Relaxed crystal structures

Cr5S8 (C2/m), relaxed in r2SCAN+rVV10:
{"group": "C2/m", "cell": {"a": 10.864, "b": 6.841, "c": 7.974, "beta": 131.6}, "sites": [["Cr", "2a", 0, 0, 0], ["Cr", "4h", 0, 0.2724, 0.5], ["Cr", "4i", 0.2662, 0, 0.0059], ["S", "4i", 0.0226, 0, 0.324], ["S", "4i", 0.4562, 0, 0.6724], ["S", "8j", 0.2123, 0.2401, 0.1712]]}

FeGe (P6/mmm), relaxed in r2SCAN+rVV10:
{"group": "P6/mmm", "cell": {"a": 4.962, "c": 4.07}, "sites": [["Fe", "3f", 0.5, 0, 0], ["Ge", "1a", 0, 0, 0], ["Ge", "2d", "1/3", "2/3", 0.5]]}

MnPd7 (Fm-3m), relaxed in r2SCAN+rVV10:
{"group": "Fm-3m", "cell": {"a": 7.784}, "sites": [["Mn", "4a", 0, 0, 0], ["Pd", "4b", 0.5, 0.5, 0.5], ["Pd", "24d", 0, 0.25, 0.25]]}

FePt2 (I4/mmm), relaxed in r2SCAN+rVV10:
{"group": "I4/mmm", "cell": {"a": 2.738, "c": 11.387}, "sites": [["Fe", "2a", 0, 0, 0], ["Pt", "4e", 0, 0, 0.3424]]}

Fe (Im-3m), relaxed in r2SCAN+rVV10:
{"group": "Im-3m", "cell": {"a": 2.854}, "sites": [["Fe", "2a", 0, 0, 0]]}
